Relaxed structures from a DFT study of F on O's site next to N on O's site in ZnO (P63mc)

They can include metastable forms and reference structures, such as a clean host or a free molecule. Learned potentials proposed many of the starting structures, and made any amorphous part.

A periodic cell (FNO148Zn150), relaxed in DD-r2SCAN (23.1% exact exchange):
300
Lattice="16.1289 0 0 -8.0644 13.968 0 0 0 15.5288" pbc="T T T"
Zn -0.008 1.868 0.018
Zn 12.904 1.861 0
Zn -1.617 4.658 0.003
Zn 1.603 4.66 0.018
Zn 4.849 4.663 0.012
Zn 0.001 7.449 0
Zn 9.677 7.449 -0.001
Zn -6.453 13.024 0.012
O 3.224 1.863 1.945
O 6.449 1.862 1.941
O -3.227 13.039 1.941
O 0.001 1.862 1.978
O 9.679 1.863 1.961
O 12.905 1.861 1.969
O -1.612 4.655 1.971
O 1.613 4.654 1.978
O 4.835 4.656 1.971
O 8.065 4.657 1.964
O 11.291 4.656 1.967
O -3.226 7.449 1.967
O 0.002 7.448 1.969
O 3.226 7.448 1.965
O 6.448 7.449 1.966
O 9.676 7.45 1.968
O -4.84 10.242 1.964
O -1.613 10.241 1.961
O 1.614 10.243 1.964
O 4.839 10.243 1.965
O 8.063 10.246 1.966
O -6.454 13.04 1.971
O 0.002 13.035 1.955
O 3.226 13.035 1.964
O 6.453 13.036 1.965
Zn 1.619 0.933 2.593
Zn 4.84 0.93 2.568
Zn 8.062 0.93 2.57
Zn 11.288 0.93 2.584
Zn 14.514 0.928 2.592
Zn -0.003 3.726 2.597
Zn 3.227 3.718 2.593
Zn 6.453 3.72 2.577
Zn 9.677 3.723 2.584
Zn 12.901 3.724 2.587
Zn -1.613 6.52 2.587
Zn 1.615 6.521 2.592
Zn 4.838 6.519 2.592
Zn 8.063 6.518 2.585
Zn 11.289 6.519 2.585
Zn -3.225 9.313 2.584
Zn 0 9.314 2.584
Zn 3.225 9.312 2.585
Zn 6.451 9.312 2.585
Zn 9.677 9.313 2.585
Zn -4.834 12.106 2.577
Zn -1.613 12.108 2.57
Zn 1.611 12.106 2.584
Zn 4.838 12.105 2.585
Zn 8.063 12.105 2.592
O 4.835 0.933 4.527
O 8.064 0.929 4.535
O 6.45 3.726 4.541
O -4.841 12.106 4.541
O -1.611 12.107 4.535
O 1.614 0.931 4.557
O 11.288 0.93 4.553
O 14.515 0.93 4.56
O -0.002 3.725 4.563
O 3.226 3.723 4.557
O 9.675 3.724 4.551
O 12.901 3.724 4.556
O -1.614 6.519 4.556
O 1.613 6.519 4.56
O 4.837 6.517 4.56
O 8.062 6.518 4.554
O 11.289 6.519 4.554
O -3.226 9.314 4.551
O -0.001 9.313 4.553
O 3.225 9.312 4.555
O 6.451 9.312 4.555
O 9.676 9.313 4.554
O 1.61 12.107 4.553
O 4.838 12.106 4.555
O 8.064 12.107 4.56
Zn 0.001 1.861 5.175
Zn 3.236 1.856 5.184
Zn 6.447 1.857 5.16
Zn 9.669 1.859 5.17
Zn 12.899 1.862 5.173
Zn -1.617 4.658 5.174
Zn 1.614 4.656 5.175
Zn 4.843 4.651 5.176
Zn 8.06 4.652 5.171
Zn 11.286 4.656 5.171
Zn 6.452 7.449 5.175
Zn -3.228 7.453 5.171
Zn -0.002 7.453 5.173
Zn 3.226 7.451 5.178
Zn 9.676 7.45 5.171
Zn -4.838 10.248 5.171
Zn 1.611 10.246 5.173
Zn 4.837 10.244 5.173
Zn 8.065 10.243 5.175
Zn -1.615 10.251 5.17
Zn -6.446 13.035 5.176
Zn -3.224 13.042 5.16
Zn -0.006 13.04 5.172
Zn 3.222 13.037 5.173
Zn 6.45 13.035 5.178
O -0.009 1.864 7.146
O 3.218 1.867 7.141
O 6.459 1.865 7.108
O 9.675 1.862 7.137
O 12.898 1.863 7.143
O -1.619 4.659 7.144
O 1.606 4.662 7.146
O 4.841 4.656 7.147
O 8.063 4.656 7.138
O 11.287 4.657 7.14
O -3.229 7.451 7.14
O -0.003 7.453 7.143
O 3.226 7.451 7.148
O 6.45 7.45 7.145
O 9.675 7.45 7.14
O -4.84 10.244 7.138
O -1.614 10.245 7.137
O 1.613 10.246 7.143
O 4.837 10.244 7.144
O 8.063 10.243 7.145
O -6.451 13.034 7.147
O -3.224 13.028 7.108
O -0.005 13.039 7.141
O 3.223 13.035 7.143
O 6.45 13.035 7.148
Zn 1.609 0.93 7.747
Zn 3.225 3.728 7.747
Zn 4.863 0.917 7.846
Zn 8.051 0.937 7.767
Zn 11.282 0.931 7.757
Zn 14.508 0.93 7.759
Zn -0.006 3.728 7.755
Zn 6.454 3.705 7.764
Zn 9.672 3.723 7.755
Zn 12.897 3.725 7.757
Zn -1.617 6.523 7.757
Zn 1.609 6.525 7.759
Zn 4.84 6.516 7.762
Zn 8.064 6.515 7.757
Zn 11.287 6.52 7.756
Zn -3.227 9.317 7.755
Zn -0.005 9.319 7.757
Zn 3.223 9.315 7.761
Zn 6.45 9.312 7.759
Zn 9.68 9.313 7.757
Zn -4.821 12.112 7.764
Zn -1.625 12.114 7.767
Zn 1.603 12.111 7.761
Zn 4.834 12.106 7.761
Zn 8.066 12.105 7.762
O 1.568 0.945 9.74
O 8.101 0.94 9.734
O 11.297 0.93 9.727
O 14.503 0.931 9.732
O -0.019 3.735 9.73
O 9.688 3.732 9.727
O 12.9 3.726 9.729
O 3.191 3.756 9.74
O 6.477 3.753 9.731
O -1.616 6.52 9.729
O 1.606 6.53 9.732
O 4.836 6.516 9.736
O 8.068 6.526 9.728
O 11.29 6.518 9.727
O -3.227 9.299 9.727
O 0.004 9.306 9.727
O 3.225 9.313 9.733
O 6.449 9.313 9.731
O 9.672 9.304 9.728
O -4.851 12.069 9.731
O -1.603 12.069 9.734
O 1.609 12.107 9.733
O 4.837 12.105 9.733
O 8.065 12.108 9.736
N 4.852 0.923 9.785
Zn 3.26 1.842 10.1
Zn 6.427 1.849 10.324
Zn -0.029 1.878 10.338
Zn 9.689 1.871 10.344
Zn 12.895 1.867 10.343
Zn 4.847 4.638 10.321
Zn -1.628 4.664 10.347
Zn 1.585 4.672 10.338
Zn 8.078 4.664 10.346
Zn 11.291 4.661 10.346
Zn -3.23 7.446 10.346
Zn 3.226 7.45 10.343
Zn 6.454 7.448 10.338
Zn 9.679 7.448 10.345
Zn -0.008 7.454 10.343
Zn -4.839 10.227 10.346
Zn -1.615 10.229 10.344
Zn 1.608 10.247 10.342
Zn 4.837 10.243 10.345
Zn 8.067 10.242 10.338
Zn -6.432 13.038 10.321
Zn -0.02 13.048 10.333
Zn 3.22 13.038 10.342
Zn 6.451 13.036 10.343
Zn -3.227 13.065 10.324
O -0.011 1.875 12.32
O 6.494 1.89 12.348
O 9.7 1.871 12.319
O 12.902 1.869 12.317
O -1.618 4.658 12.321
O 1.596 4.658 12.32
O 4.846 4.655 12.309
O 8.077 4.669 12.321
O 11.294 4.66 12.319
O -3.228 7.444 12.319
O -0.007 7.446 12.317
O 3.225 7.443 12.32
O 9.68 7.447 12.318
O 6.458 7.452 12.314
O -4.844 10.225 12.321
O -1.61 10.219 12.319
O 1.615 10.239 12.317
O 4.84 10.242 12.318
O 8.065 10.236 12.314
O -6.448 13.03 12.309
O -3.229 12.985 12.348
O 0.001 13.036 12.316
O 3.23 13.037 12.317
O 6.457 13.041 12.32
F 3.186 1.885 12.425
Zn 4.993 0.842 12.899
Zn 8.1 0.93 12.927
Zn 11.297 0.928 12.936
Zn 14.492 0.931 12.937
Zn -0.018 3.735 12.95
Zn 6.472 3.742 12.938
Zn 9.683 3.729 12.936
Zn 12.897 3.729 12.939
Zn -1.619 6.521 12.939
Zn 1.601 6.539 12.937
Zn 4.852 6.535 12.927
Zn 8.07 6.525 12.937
Zn 11.289 6.519 12.939
Zn -3.227 9.304 12.936
Zn 0.006 9.308 12.936
Zn 3.227 9.312 12.932
Zn 6.451 9.312 12.933
Zn 9.674 9.303 12.937
Zn -4.844 12.078 12.938
Zn -1.594 12.074 12.927
Zn 1.615 12.104 12.925
Zn 4.839 12.104 12.932
Zn 8.057 12.086 12.927
Zn 1.46 0.844 12.987
Zn 3.225 3.9 12.987
O 1.61 0.931 14.909
O 4.835 0.933 14.854
O 8.071 0.928 14.902
O 11.296 0.929 14.907
O 14.522 0.932 14.906
O 0.001 3.724 14.915
O 3.224 3.727 14.909
O 6.45 3.734 14.91
O 9.679 3.725 14.907
O 12.905 3.723 14.91
O -1.611 6.517 14.91
O 1.615 6.512 14.906
O 4.837 6.515 14.898
O 8.063 6.521 14.908
O 11.29 6.518 14.91
O -3.226 9.309 14.907
O 0.004 9.307 14.907
O 3.227 9.309 14.904
O 6.451 9.312 14.905
O 9.674 9.311 14.908
O -4.848 12.102 14.91
O -1.608 12.101 14.902
O 1.618 12.102 14.899
O 4.842 12.105 14.904
O 8.066 12.108 14.898
Zn 3.237 1.856 15.511
Zn 6.455 1.863 15.501
Zn 9.681 1.862 15.522
Zn 8.069 4.659 15.525
Zn 11.29 4.656 15.527
Zn -3.226 7.449 15.527
Zn 3.227 7.45 15.525
Zn 6.45 7.45 15.525
Zn -4.839 10.237 15.525
Zn -1.611 10.239 15.522
Zn 1.615 10.243 15.523
Zn 4.838 10.243 15.524
Zn 8.063 10.243 15.525
Zn -3.225 13.033 15.501
Zn 0.005 13.033 15.515
Zn 3.226 13.034 15.523
Zn 6.452 13.035 15.525

A periodic cell (FNO148Zn150, charge +1, net moment 1 μB), relaxed in r2SCAN:
300
Lattice="16.1778 0 0 -8.0889 14.0103 0 0 0 15.6339" pbc="T T T"
Zn 6.493 1.865 0
Zn 1.593 4.67 0.01
Zn 4.853 4.687 -0.001
Zn -4.84 10.256 0
Zn -1.609 10.27 -0.001
Zn 8.074 10.266 -0.001
Zn -3.214 13.064 0.014
Zn 0.008 13.071 -0.001
Zn 6.459 13.097 0.01
Zn 3.385 1.947 0.067
Zn -0.192 1.979 0.101
Zn -6.465 12.907 0.067
O 3.256 1.847 1.993
N 0.024 1.854 1.977
O 6.469 1.865 1.975
O 9.702 1.872 1.973
O 12.93 1.872 1.974
O 1.577 4.627 1.991
O -1.628 4.678 1.974
O 4.829 4.66 1.976
O 8.074 4.673 1.973
O 11.312 4.677 1.972
O -3.241 7.474 1.973
O 0.001 7.462 1.975
O 3.224 7.459 1.978
O 6.462 7.477 1.975
O 9.696 7.483 1.973
O -4.851 10.277 1.975
O -1.612 10.267 1.976
O 1.624 10.27 1.975
O 4.859 10.29 1.978
O 8.085 10.299 1.976
O -6.443 13.068 1.993
O -3.222 13.068 1.985
O 0.009 13.075 1.976
O 3.245 13.08 1.975
O 6.488 13.132 1.991
Zn 1.599 0.944 2.609
Zn 4.878 0.914 2.638
Zn 8.091 0.931 2.607
Zn 11.311 0.936 2.608
Zn 3.222 3.728 2.629
Zn 6.461 3.735 2.605
Zn 9.694 3.741 2.601
Zn 12.924 3.746 2.602
Zn -1.626 6.548 2.609
Zn 1.61 6.522 2.606
Zn 4.851 6.534 2.606
Zn 8.083 6.541 2.603
Zn 11.314 6.546 2.601
Zn -3.232 9.339 2.607
Zn 0.008 9.334 2.604
Zn 3.242 9.336 2.601
Zn 6.473 9.344 2.606
Zn 9.702 9.349 2.605
Zn -4.824 12.13 2.638
Zn -1.599 12.131 2.611
Zn 1.627 12.138 2.604
Zn 4.863 12.157 2.606
Zn 8.089 12.157 2.629
Zn 14.548 0.984 2.654
Zn -0.05 3.721 2.654
O 1.638 0.922 4.604
O 4.862 0.929 4.604
O 8.091 0.932 4.582
O 11.325 0.936 4.582
O 14.555 0.94 4.616
O -0.008 3.737 4.616
O 3.233 3.728 4.596
O 6.467 3.734 4.58
O 9.701 3.737 4.578
O 12.936 3.739 4.578
O -1.619 6.536 4.583
O 1.618 6.528 4.579
O 4.852 6.535 4.581
O 8.085 6.54 4.579
O 11.321 6.542 4.578
O -3.233 9.339 4.582
O 0.005 9.335 4.58
O 3.24 9.337 4.576
O 6.473 9.343 4.581
O 9.706 9.344 4.58
O -4.845 12.137 4.604
O -1.61 12.138 4.586
O 1.625 12.14 4.58
O 4.861 12.147 4.579
O 8.094 12.148 4.596
Zn 0.019 1.857 5.228
Zn 3.244 1.86 5.235
Zn 6.481 1.871 5.22
Zn 9.705 1.871 5.211
Zn 12.93 1.879 5.226
Zn -1.634 4.675 5.226
Zn 1.62 4.669 5.228
Zn 4.854 4.67 5.216
Zn 8.085 4.673 5.208
Zn 11.315 4.675 5.207
Zn -3.239 7.471 5.211
Zn 0.001 7.469 5.21
Zn 3.235 7.471 5.208
Zn 6.468 7.473 5.21
Zn 9.702 7.474 5.208
Zn -4.851 10.263 5.22
Zn -1.612 10.268 5.212
Zn 1.622 10.272 5.208
Zn 4.854 10.275 5.208
Zn 8.089 10.273 5.216
Zn -6.46 13.072 5.235
Zn -3.222 13.068 5.229
Zn 0.008 13.074 5.212
Zn 3.239 13.077 5.21
Zn 6.473 13.074 5.228
O 0.007 1.864 7.209
O 3.239 1.866 7.214
O 6.475 1.87 7.196
O 9.707 1.87 7.187
O 12.939 1.871 7.199
O -1.623 4.671 7.199
O 1.619 4.67 7.201
O 4.854 4.671 7.192
O 8.086 4.672 7.185
O 11.32 4.673 7.184
O -3.237 7.471 7.187
O 0.001 7.47 7.186
O 3.235 7.472 7.184
O 6.469 7.473 7.187
O 9.704 7.473 7.185
O -4.853 10.269 7.196
O -1.615 10.271 7.188
O 1.62 10.273 7.184
O 4.853 10.274 7.185
O 8.088 10.273 7.192
O -6.468 13.074 7.214
O -3.23 13.073 7.203
O 0.004 13.076 7.188
O 3.237 13.076 7.186
O 6.471 13.075 7.201
Zn 1.623 0.931 7.839
Zn 4.864 0.931 7.822
Zn 8.093 0.932 7.817
Zn 11.319 0.932 7.816
Zn 14.555 0.935 7.816
Zn -0.003 3.74 7.816
Zn 3.24 3.74 7.822
Zn 6.473 3.739 7.819
Zn 9.703 3.738 7.813
Zn 12.932 3.742 7.819
Zn -1.619 6.544 7.816
Zn 1.619 6.543 7.818
Zn 4.852 6.54 7.816
Zn 8.087 6.539 7.813
Zn 11.321 6.54 7.813
Zn -3.232 9.337 7.817
Zn 0.004 9.338 7.814
Zn 3.237 9.339 7.814
Zn 6.468 9.339 7.816
Zn 9.705 9.337 7.819
Zn -4.845 12.134 7.822
Zn -1.608 12.136 7.818
Zn 1.621 12.139 7.814
Zn 4.849 12.139 7.818
Zn 8.087 12.136 7.822
O 1.622 0.931 9.834
O 4.862 0.931 9.804
O 8.091 0.932 9.795
O 11.319 0.931 9.794
O 14.552 0.933 9.798
O -0.003 3.744 9.798
O 3.238 3.741 9.803
O 6.47 3.737 9.798
O 9.703 3.738 9.792
O 12.935 3.74 9.796
O -1.618 6.544 9.794
O 1.618 6.542 9.795
O 4.851 6.54 9.795
O 8.087 6.539 9.792
O 11.321 6.54 9.792
O -3.233 9.339 9.795
O 0.003 9.339 9.792
O 3.236 9.34 9.792
O 6.468 9.341 9.795
O 9.705 9.34 9.798
O -4.846 12.136 9.804
O -1.612 12.138 9.796
O 1.62 12.14 9.792
O 4.849 12.14 9.795
O 8.085 12.137 9.803
Zn -0.017 1.878 10.393
Zn 3.258 1.878 10.406
Zn 6.482 1.871 10.421
Zn 9.705 1.871 10.418
Zn 12.93 1.873 10.413
Zn -1.628 4.678 10.413
Zn 1.618 4.679 10.414
Zn 4.859 4.677 10.423
Zn 8.089 4.673 10.42
Zn 11.317 4.674 10.421
Zn -3.239 7.471 10.418
Zn 0 7.475 10.421
Zn 3.235 7.475 10.422
Zn 6.47 7.472 10.418
Zn 9.704 7.47 10.42
Zn -4.851 10.263 10.421
Zn -1.614 10.27 10.419
Zn 1.619 10.273 10.418
Zn 4.85 10.273 10.422
Zn 8.085 10.265 10.424
Zn -6.469 13.051 10.406
Zn -3.225 13.07 10.419
Zn 0.005 13.074 10.419
Zn 3.233 13.075 10.421
Zn 6.464 13.072 10.414
O -0.006 1.871 12.397
O 3.248 1.874 12.412
O 6.475 1.87 12.403
O 9.704 1.872 12.397
O 12.932 1.875 12.393
O -1.63 4.675 12.393
O 1.618 4.672 12.396
O 4.852 4.671 12.406
O 8.084 4.672 12.4
O 11.317 4.674 12.4
O -3.24 7.472 12.397
O 0 7.471 12.401
O 3.232 7.472 12.403
O 6.469 7.473 12.398
O 9.702 7.474 12.4
O -4.854 10.27 12.403
O -1.616 10.272 12.398
O 1.619 10.273 12.398
O 4.851 10.277 12.403
O 8.087 10.274 12.406
O -6.47 13.062 12.412
O -3.231 13.074 12.401
O 0.003 13.075 12.398
O 3.237 13.077 12.401
O 6.469 13.075 12.397
Zn 1.619 0.933 12.817
Zn 4.872 0.925 13.018
Zn 8.094 0.931 13.021
Zn 11.317 0.934 13.018
Zn 14.541 0.934 12.994
Zn 6.472 3.738 13.027
Zn 9.701 3.738 13.024
Zn 12.932 3.742 13.023
Zn -0.009 3.752 12.994
Zn 3.234 3.752 13.021
Zn -1.622 6.544 13.018
Zn 1.616 6.541 13.028
Zn 4.853 6.544 13.023
Zn 8.086 6.54 13.025
Zn 11.32 6.541 13.024
Zn -3.231 9.337 13.021
Zn 0.003 9.34 13.023
Zn 3.234 9.341 13.026
Zn 6.466 9.338 13.023
Zn 9.705 9.338 13.027
Zn -4.837 12.13 13.018
Zn -1.608 12.137 13.024
Zn 1.619 12.14 13.023
Zn 4.849 12.142 13.028
Zn 8.074 12.135 13.021
F 1.653 0.913 14.969
O 4.856 0.921 15.002
O 8.091 0.927 15.001
O 11.317 0.931 14.999
O 14.549 0.941 14.969
O -0.012 3.741 14.969
O 3.214 3.734 15.008
O 6.456 3.732 15.009
O 9.698 3.738 15.004
O 12.939 3.738 15.006
O -1.619 6.546 14.999
O 1.614 6.526 15.011
O 4.847 6.541 15.004
O 8.082 6.542 15.004
O 11.318 6.544 15.004
O -3.229 9.341 15.001
O 0.005 9.338 15.003
O 3.237 9.339 15.007
O 6.465 9.344 15.004
O 9.703 9.355 15.009
O -4.841 12.146 15.002
O -1.611 12.138 15.003
O 1.622 12.139 15.003
O 4.862 12.151 15.011
O 8.079 12.161 15.008
Zn 9.703 1.871 15.63
Zn 12.913 1.871 15.628
Zn -1.635 4.694 15.628
Zn 8.081 4.673 15.63
Zn 11.313 4.676 15.628
Zn -3.24 7.474 15.63
Zn -0.001 7.476 15.631
Zn 3.229 7.474 15.632
Zn 6.466 7.475 15.631
Zn 9.7 7.477 15.63
Zn 1.619 10.273 15.632
Zn 4.849 10.279 15.632
Zn 3.232 13.075 15.631

A periodic cell (FNO148Zn150), relaxed in r2SCAN:
300
Lattice="16.1778 0 0 -8.0889 14.0103 0 0 0 15.6339" pbc="T T T"
Zn -0.009 1.874 0.022
Zn 12.943 1.867 0.004
Zn -1.623 4.672 0.007
Zn 1.608 4.674 0.022
Zn 4.864 4.677 0.015
Zn 8.094 4.673 -0.001
Zn 11.324 4.67 0.002
Zn -3.236 7.471 0.002
Zn 0.001 7.472 0.004
Zn 3.237 7.473 0
Zn 6.469 7.473 0
Zn 9.706 7.472 0.002
Zn -4.854 10.268 -0.001
Zn 8.087 10.275 0
Zn -6.472 13.063 0.015
Zn 6.471 13.074 0
O 0.001 1.868 1.988
O 3.234 1.869 1.955
O 6.469 1.868 1.954
O 9.709 1.869 1.972
O 12.944 1.866 1.979
O -1.617 4.669 1.982
O 1.618 4.669 1.988
O 4.85 4.671 1.981
O 8.089 4.671 1.975
O 11.325 4.67 1.978
O -3.236 7.471 1.978
O 0.002 7.471 1.979
O 3.236 7.471 1.976
O 6.468 7.472 1.976
O 9.705 7.473 1.978
O -4.854 10.273 1.975
O -1.618 10.272 1.972
O 1.619 10.274 1.975
O 4.853 10.274 1.975
O 8.087 10.277 1.976
O -6.474 13.079 1.981
O -3.237 13.077 1.954
O 0.002 13.074 1.965
O 3.236 13.075 1.974
O 6.472 13.076 1.976
Zn 1.624 0.935 2.612
Zn 4.854 0.933 2.587
Zn 8.087 0.932 2.591
Zn 11.322 0.932 2.605
Zn 14.558 0.93 2.613
Zn -0.003 3.737 2.618
Zn 3.237 3.729 2.612
Zn 6.473 3.732 2.598
Zn 9.706 3.735 2.604
Zn 12.94 3.735 2.608
Zn -1.618 6.54 2.608
Zn 1.619 6.541 2.613
Zn 4.853 6.539 2.613
Zn 8.087 6.538 2.606
Zn 11.323 6.538 2.606
Zn -3.235 9.341 2.604
Zn 0 9.342 2.605
Zn 3.235 9.341 2.606
Zn 6.471 9.34 2.606
Zn 9.706 9.341 2.606
Zn -4.849 12.142 2.598
Zn -1.618 12.144 2.591
Zn 1.616 12.143 2.605
Zn 4.852 12.142 2.606
Zn 8.087 12.142 2.613
O 1.618 0.934 4.584
O 4.85 0.936 4.554
O 8.089 0.931 4.564
O 11.322 0.933 4.581
O 14.559 0.933 4.588
O -0.002 3.737 4.591
O 3.235 3.735 4.584
O 6.469 3.737 4.57
O 9.705 3.735 4.58
O 12.94 3.736 4.584
O -1.619 6.539 4.584
O 1.617 6.539 4.587
O 4.852 6.537 4.588
O 8.087 6.538 4.582
O 11.323 6.538 4.582
O -3.236 9.342 4.58
O -0.001 9.342 4.581
O 3.234 9.34 4.583
O 6.47 9.34 4.583
O 9.706 9.341 4.582
O -4.856 12.143 4.57
O -1.616 12.143 4.564
O 1.615 12.143 4.581
O 4.852 12.143 4.583
O 8.089 12.144 4.588
Zn 0.001 1.866 5.213
Zn 3.245 1.862 5.219
Zn 6.467 1.863 5.197
Zn 9.698 1.865 5.208
Zn 12.938 1.867 5.211
Zn -1.622 4.672 5.212
Zn 1.62 4.669 5.213
Zn 4.857 4.665 5.215
Zn 8.085 4.666 5.209
Zn 11.32 4.67 5.209
Zn -3.238 7.476 5.209
Zn -0.002 7.476 5.212
Zn 3.236 7.473 5.216
Zn 6.471 7.472 5.213
Zn 9.705 7.473 5.209
Zn -4.853 10.279 5.209
Zn -1.62 10.282 5.208
Zn 1.616 10.277 5.211
Zn 4.852 10.275 5.211
Zn 8.089 10.274 5.213
Zn -6.466 13.075 5.215
Zn -3.234 13.082 5.197
Zn -0.006 13.08 5.211
Zn 3.232 13.076 5.211
Zn 6.47 13.075 5.216
O -0.008 1.869 7.191
O 3.23 1.871 7.182
O 6.477 1.869 7.153
O 9.704 1.868 7.183
O 12.938 1.868 7.188
O -1.624 4.673 7.189
O 1.612 4.676 7.191
O 4.855 4.669 7.193
O 8.086 4.67 7.183
O 11.321 4.671 7.186
O -3.239 7.474 7.185
O -0.003 7.475 7.188
O 3.236 7.473 7.193
O 6.47 7.473 7.19
O 9.704 7.473 7.185
O -4.855 10.276 7.183
O -1.619 10.276 7.183
O 1.617 10.277 7.188
O 4.852 10.275 7.189
O 8.087 10.275 7.19
O -6.47 13.075 7.193
O -3.234 13.07 7.153
O -0.005 13.079 7.187
O 3.233 13.075 7.188
O 6.47 13.075 7.193
Zn 1.616 0.934 7.803
Zn 8.074 0.941 7.823
Zn 11.316 0.934 7.812
Zn 14.553 0.933 7.815
Zn -0.006 3.739 7.81
Zn 3.234 3.737 7.803
Zn 6.474 3.715 7.819
Zn 9.702 3.734 7.811
Zn 12.936 3.737 7.812
Zn -1.622 6.543 7.812
Zn 1.615 6.544 7.815
Zn 4.854 6.536 7.818
Zn 8.089 6.534 7.813
Zn 11.321 6.539 7.811
Zn -3.237 9.345 7.811
Zn -0.005 9.347 7.812
Zn 3.233 9.343 7.817
Zn 6.47 9.34 7.815
Zn 9.71 9.342 7.813
Zn -4.834 12.15 7.819
Zn 1.608 12.148 7.817
Zn 4.849 12.142 7.817
Zn 8.091 12.142 7.818
Zn -1.631 12.151 7.823
Zn 4.876 0.92 7.901
O 1.573 0.949 9.804
N 4.87 0.924 9.841
O 8.124 0.944 9.797
O 11.331 0.932 9.79
O 14.546 0.933 9.795
O -0.02 3.747 9.792
O 9.717 3.743 9.79
O 12.938 3.738 9.792
O 3.2 3.766 9.804
O 6.497 3.763 9.794
O -1.622 6.54 9.792
O 1.611 6.55 9.795
O 4.851 6.535 9.798
O 8.092 6.546 9.79
O 11.324 6.538 9.79
O -3.237 9.327 9.79
O 0.005 9.334 9.79
O 3.235 9.341 9.796
O 6.469 9.341 9.794
O 9.701 9.332 9.79
O -4.864 12.106 9.794
O -1.609 12.106 9.797
O 1.614 12.144 9.795
O 4.852 12.142 9.796
O 8.09 12.145 9.798
Zn 3.275 1.845 10.175
Zn -0.029 1.884 10.41
Zn 6.442 1.852 10.394
Zn 9.718 1.876 10.417
Zn 12.934 1.872 10.416
Zn -1.634 4.679 10.421
Zn 1.589 4.686 10.41
Zn 4.861 4.651 10.392
Zn 8.103 4.678 10.419
Zn 11.325 4.675 10.42
Zn -3.24 7.468 10.42
Zn -0.008 7.477 10.416
Zn 3.235 7.473 10.415
Zn 6.473 7.47 10.41
Zn 9.708 7.471 10.418
Zn -4.854 10.258 10.419
Zn -1.62 10.26 10.417
Zn 1.613 10.279 10.415
Zn 4.852 10.275 10.418
Zn 8.091 10.273 10.41
Zn -6.451 13.078 10.392
Zn -3.237 13.109 10.394
Zn -0.02 13.088 10.405
Zn 3.229 13.077 10.415
Zn 6.47 13.076 10.415
O -0.011 1.882 12.399
O 6.513 1.897 12.424
O 9.728 1.877 12.399
O 12.941 1.875 12.398
O -1.623 4.673 12.401
O 1.599 4.672 12.399
O 4.862 4.669 12.387
O 8.102 4.683 12.401
O 11.328 4.674 12.399
O -3.238 7.467 12.399
O -0.007 7.469 12.398
O 3.235 7.466 12.4
O 6.477 7.475 12.393
O 9.71 7.47 12.398
O -4.858 10.256 12.401
O -1.615 10.25 12.399
O 1.62 10.27 12.397
O 4.854 10.273 12.399
O 8.089 10.267 12.393
O -3.24 13.025 12.424
O -6.466 13.068 12.387
O 0.001 13.075 12.395
O 3.24 13.076 12.397
O 6.476 13.08 12.4
F 3.199 1.889 12.502
Zn 5.015 0.84 12.999
Zn 8.124 0.933 13.017
Zn 11.331 0.93 13.027
Zn 14.536 0.933 13.028
Zn -0.019 3.747 13.041
Zn 9.712 3.741 13.027
Zn 12.936 3.74 13.03
Zn 6.492 3.753 13.03
Zn -1.624 6.541 13.031
Zn 8.094 6.545 13.028
Zn 11.323 6.538 13.03
Zn 1.606 6.559 13.028
Zn 4.866 6.554 13.017
Zn -3.237 9.333 13.027
Zn 0.006 9.336 13.027
Zn 3.237 9.34 13.023
Zn 6.47 9.34 13.024
Zn 9.703 9.331 13.028
Zn -4.858 12.115 13.03
Zn -1.599 12.111 13.017
Zn 1.62 12.141 13.016
Zn 4.854 12.141 13.023
Zn 8.081 12.122 13.017
Zn 1.46 0.843 13.079
Zn 3.235 3.917 13.079
O 1.615 0.934 15.008
O 4.851 0.935 14.958
O 8.095 0.931 15
O 11.33 0.932 15.005
O 14.566 0.935 15.004
O 0.001 3.735 15.014
O 3.234 3.738 15.008
O 6.469 3.745 15.008
O 9.708 3.737 15.005
O 12.944 3.735 15.008
O -1.616 6.537 15.008
O 1.62 6.532 15.004
O 4.852 6.535 14.996
O 8.087 6.541 15.006
O 11.324 6.538 15.008
O -3.235 9.338 15.005
O 0.004 9.336 15.005
O 3.237 9.337 15.002
O 6.47 9.34 15.003
O 9.703 9.34 15.006
O -4.862 12.139 15.008
O -1.613 12.138 15
O 1.623 12.139 14.996
O 4.857 12.142 15.002
O 8.09 12.145 14.996
Zn 3.246 1.861 15.618
Zn 6.476 1.869 15.613
Zn 9.711 1.867 15.63
Zn -1.616 10.27 15.63
Zn 1.62 10.275 15.631
Zn 4.853 10.274 15.632
Zn -3.234 13.071 15.613
Zn 0.005 13.073 15.623
Zn 3.236 13.073 15.631
